Relaxed structures: P63/mmc MnTe(0001) on F-43m ZnTe(111)B

4 cells of MnTe(0001) on 4 of ZnTe(111)B, with [2-1-10] along [10-1]; the film is strained by +4.6% and +4.6% in the plane and −2.9% along its normal. The learned potential PET-MAD placed the film on the substrate, for up to three pairs of terminations. DFT then relaxed up to 6 Å on each side of the interface, with the rest of the substrate held and the rest of the film rigid, and the same atoms of each slab alone.

The interface (28 Mn, 56 Te and 28 Zn atoms), relaxed in r2SCAN+rVV10:
112
Lattice="8.606 0 0 -4.303 7.453 0 0 0 61.44" pbc="T T F"
Zn 4.298 2.672 6.824
Zn -2.308 6.126 6.823
Zn 2.311 6.12 6.822
Te 4.305 0.005 6.911
Te -0.002 0.243 6.857
Te -1.947 3.61 6.853
Te 1.938 3.608 6.852
Zn 0.003 0.014 9.501
Zn -2.14 3.726 9.499
Zn 2.144 3.726 9.498
Zn 4.305 0.005 9.585
Te 2.147 1.25 10.428
Te 6.461 1.249 10.426
Te 0 4.966 10.427
Te 4.303 4.972 10.396
Zn 2.152 1.242 13.05
Zn 6.455 1.242 13.05
Zn 0 4.969 13.05
Zn 4.303 4.969 13.05
Te 0 2.484 13.928
Te 4.303 2.484 13.928
Te -2.151 6.211 13.928
Te 2.152 6.211 13.928
Zn 0 2.484 16.563
Zn 4.303 2.484 16.563
Zn -2.151 6.211 16.563
Zn 2.152 6.211 16.563
Te 0 0 17.442
Te 4.303 0 17.442
Te -2.151 3.726 17.442
Te 2.151 3.726 17.442
Zn 0 0 20.077
Zn 4.303 0 20.077
Zn -2.151 3.726 20.077
Zn 2.151 3.726 20.077
Te 2.152 1.242 20.955
Te 6.455 1.242 20.955
Te 0 4.969 20.955
Te 4.303 4.969 20.955
Zn 2.152 1.242 23.59
Zn 6.455 1.242 23.59
Zn 0 4.969 23.59
Zn 4.303 4.969 23.59
Te 4.306 2.477 24.397
Te -2.148 6.215 24.455
Te 2.152 6.215 24.451
Te 0.001 2.462 24.576
Zn 4.295 2.353 26.998
Zn -2.052 6.289 27.086
Zn 2.041 6.276 27.083
Zn -0.035 2.307 27.264
Te 2.163 3.716 27.931
Te 6.411 3.738 27.967
Te 4.305 0.03 28.181
Te 4.303 7.246 28.208
Zn 4.266 4.681 29.217
Te -0.028 4.886 31.397
Te 4.267 4.147 31.823
Mn -1.835 3.49 32.879
Mn 1.768 3.483 32.888
Mn 4.261 6.324 33.468
Mn -0.043 6.498 33.522
Te -0.046 1.607 34.274
Te 4.255 1.487 34.802
Te -2.19 5.325 35.016
Te 2.106 5.326 35.022
Mn 2.098 2.67 36.324
Mn 6.407 2.671 36.323
Mn -0.044 6.613 36.518
Mn 4.259 6.414 36.599
Te 2.106 0.259 38.03
Te 6.409 0.259 38.03
Te -0.045 3.986 38.03
Te 4.258 3.986 38.03
Mn 2.106 2.743 39.624
Mn 6.409 2.743 39.624
Mn -0.046 6.47 39.624
Mn 4.258 6.47 39.624
Te -0.045 1.501 41.219
Te 4.258 1.501 41.219
Te -2.197 5.228 41.219
Te 2.106 5.228 41.219
Mn 2.106 2.743 42.814
Mn 6.409 2.743 42.814
Mn -0.046 6.47 42.814
Mn 4.258 6.47 42.814
Te 2.106 0.259 44.408
Te 6.409 0.259 44.408
Te -0.045 3.986 44.408
Te 4.258 3.986 44.408
Mn 2.106 2.743 46.003
Mn 6.409 2.743 46.003
Mn -0.046 6.47 46.003
Mn 4.258 6.47 46.003
Te -0.045 1.501 47.597
Te 4.258 1.501 47.597
Te -2.197 5.228 47.597
Te 2.106 5.228 47.597
Mn 2.107 2.616 49.228
Mn 6.41 2.616 49.228
Mn -0.041 6.608 49.406
Mn 4.262 6.608 49.406
Te -0.038 3.966 50.739
Te 4.265 3.966 50.739
Te 2.108 0.323 51.258
Te 6.411 0.323 51.258
Mn 2.115 3.015 52.409
Mn 6.418 3.015 52.409
Mn -0.027 5.862 52.932
Mn 4.276 5.862 52.932
Te -2.179 4.869 54.39
Te 2.124 4.869 54.39

The strained slab of P63/mmc MnTe(0001) alone (28 Mn and 28 Te atoms), relaxed in r2SCAN+rVV10:
56
Lattice="8.606 0 0 -4.303 7.453 0 0 0 38.4" pbc="T T F"
Te -0.042 4.564 7.877
Te 4.263 4.242 8.013
Mn 1.985 3.389 9.307
Mn 6.54 3.386 9.309
Mn 4.252 6.218 9.842
Mn -0.053 6.325 9.893
Te -0.056 1.478 10.803
Te 4.247 1.421 11.056
Te -2.2 5.263 11.421
Te 2.099 5.263 11.424
Mn 2.091 2.605 12.682
Mn 6.399 2.605 12.682
Mn 4.252 6.511 12.912
Mn -0.051 6.581 12.897
Te 2.099 0.257 14.442
Te 6.402 0.257 14.442
Te -0.052 3.983 14.442
Te 4.251 3.983 14.442
Mn 2.099 2.741 16.036
Mn 6.402 2.741 16.036
Mn -0.052 6.468 16.036
Mn 4.251 6.468 16.036
Te -0.052 1.499 17.631
Te 4.251 1.499 17.631
Te -2.204 5.225 17.631
Te 2.099 5.225 17.631
Mn 2.099 2.741 19.226
Mn 6.402 2.741 19.226
Mn -0.052 6.468 19.226
Mn 4.251 6.468 19.226
Te 2.099 0.257 20.82
Te 6.402 0.257 20.82
Te -0.052 3.983 20.82
Te 4.251 3.983 20.82
Mn 2.099 2.741 22.415
Mn 6.402 2.741 22.415
Mn -0.052 6.468 22.415
Mn 4.251 6.468 22.415
Te -0.052 1.499 24.009
Te 4.251 1.499 24.009
Te -2.204 5.225 24.009
Te 2.099 5.225 24.009
Mn 2.1 2.614 25.64
Mn 6.403 2.614 25.64
Mn -0.048 6.605 25.818
Mn 4.255 6.605 25.818
Te -0.045 3.963 27.151
Te 4.258 3.963 27.151
Te 2.101 0.32 27.67
Te 6.404 0.32 27.67
Mn 2.108 3.013 28.821
Mn 6.411 3.013 28.821
Mn -0.034 5.86 29.344
Mn 4.269 5.86 29.344
Te -2.186 4.867 30.802
Te 2.117 4.867 30.802

The interface (28 Mn, 56 Te and 28 Zn atoms), relaxed in r2SCAN+rVV10:
112
Lattice="8.606 0 0 -4.303 7.453 0 0 0 64" pbc="T T F"
Te 6.228 3.832 7.406
Zn 6.445 3.729 9.796
Zn 2.162 3.821 11.039
Zn 0.097 7.396 11.033
Zn 4.229 7.4 11.043
Te 2.164 1.238 11.26
Te 6.462 1.397 11.271
Te -0.132 4.882 11.264
Te 4.439 4.893 11.303
Zn 2.154 1.243 13.992
Zn 6.456 1.25 13.965
Zn -0.005 4.965 13.961
Zn 4.31 4.966 13.978
Te 0 2.484 14.813
Te 4.303 2.484 14.813
Te -2.151 6.211 14.813
Te 2.152 6.211 14.813
Zn 0 2.484 17.448
Zn 4.303 2.484 17.448
Zn -2.151 6.211 17.448
Zn 2.152 6.211 17.448
Te 0 0 18.326
Te 4.303 0 18.326
Te -2.151 3.726 18.326
Te 2.151 3.726 18.326
Zn 0 0 20.961
Zn 4.303 0 20.961
Zn -2.151 3.726 20.961
Zn 2.151 3.726 20.961
Te 2.152 1.242 21.84
Te 6.455 1.242 21.84
Te 0 4.969 21.84
Te 4.303 4.969 21.84
Zn 2.152 1.242 24.475
Zn 6.455 1.242 24.475
Zn 0 4.969 24.475
Zn 4.303 4.969 24.475
Te 0 2.484 25.353
Te 4.303 2.484 25.353
Te -2.151 6.211 25.353
Te 2.152 6.211 25.353
Zn -2.159 6.214 27.924
Zn 0.009 2.455 28.028
Zn 4.29 2.477 28.032
Zn 2.159 6.159 28.038
Te -2.144 3.781 28.805
Te -0.042 7.399 28.837
Te -4.257 7.396 28.874
Te 2.144 3.677 29.014
Te 6.467 1.237 31.541
Zn -2.196 3.913 31.451
Zn -0.129 7.362 31.496
Zn -4.187 7.335 31.572
Zn 2.158 3.663 31.716
Te 4.292 4.911 32.65
Te 2.165 1.107 32.736
Te 0.008 4.919 32.705
Te 6.189 1.8 34.414
Mn 0.665 6.769 34.972
Mn -0.371 3.37 35.347
Mn 4.386 3.633 35.284
Mn 2.216 0.039 35.415
Te 1.999 4.753 36.45
Te -2.209 4.955 36.698
Te 0.053 1.042 36.888
Te 4.165 1.108 37.021
Mn 2.141 7.203 38.246
Mn 0.086 3.53 38.385
Mn 4.372 3.634 38.439
Mn -2.192 7.336 38.481
Te 2.164 2.353 39.971
Te 6.467 2.353 39.971
Te 0.012 6.079 39.971
Te 4.315 6.079 39.971
Mn 0.012 3.595 41.565
Mn 4.315 3.595 41.565
Mn -2.139 7.322 41.565
Mn 2.164 7.322 41.565
Te 0.012 1.111 43.16
Te 4.315 1.111 43.16
Te -2.139 4.837 43.16
Te 2.164 4.837 43.16
Mn 0.012 3.595 44.755
Mn 4.315 3.595 44.755
Mn -2.139 7.322 44.755
Mn 2.164 7.322 44.755
Te 2.164 2.353 46.349
Te 6.467 2.353 46.349
Te 0.012 6.079 46.349
Te 4.315 6.079 46.349
Mn 0.012 3.595 47.944
Mn 4.315 3.595 47.944
Mn -2.139 7.322 47.944
Mn 2.164 7.322 47.944
Te 0.012 1.111 49.538
Te 4.315 1.111 49.538
Te -2.139 4.837 49.538
Te 2.164 4.837 49.538
Mn 0.123 3.532 51.169
Mn 2.274 7.258 51.169
Mn 4.198 3.668 51.347
Mn -2.256 7.394 51.347
Te 6.488 2.349 52.68
Te 0.033 6.075 52.68
Te 2.11 2.386 53.199
Te 4.261 6.113 53.199
Mn 6.235 0.012 54.35
Mn -0.219 3.738 54.35
Mn 4.851 3.307 54.873
Mn -1.603 7.034 54.873
Te 4.635 0.947 56.331
Te -1.82 4.673 56.331
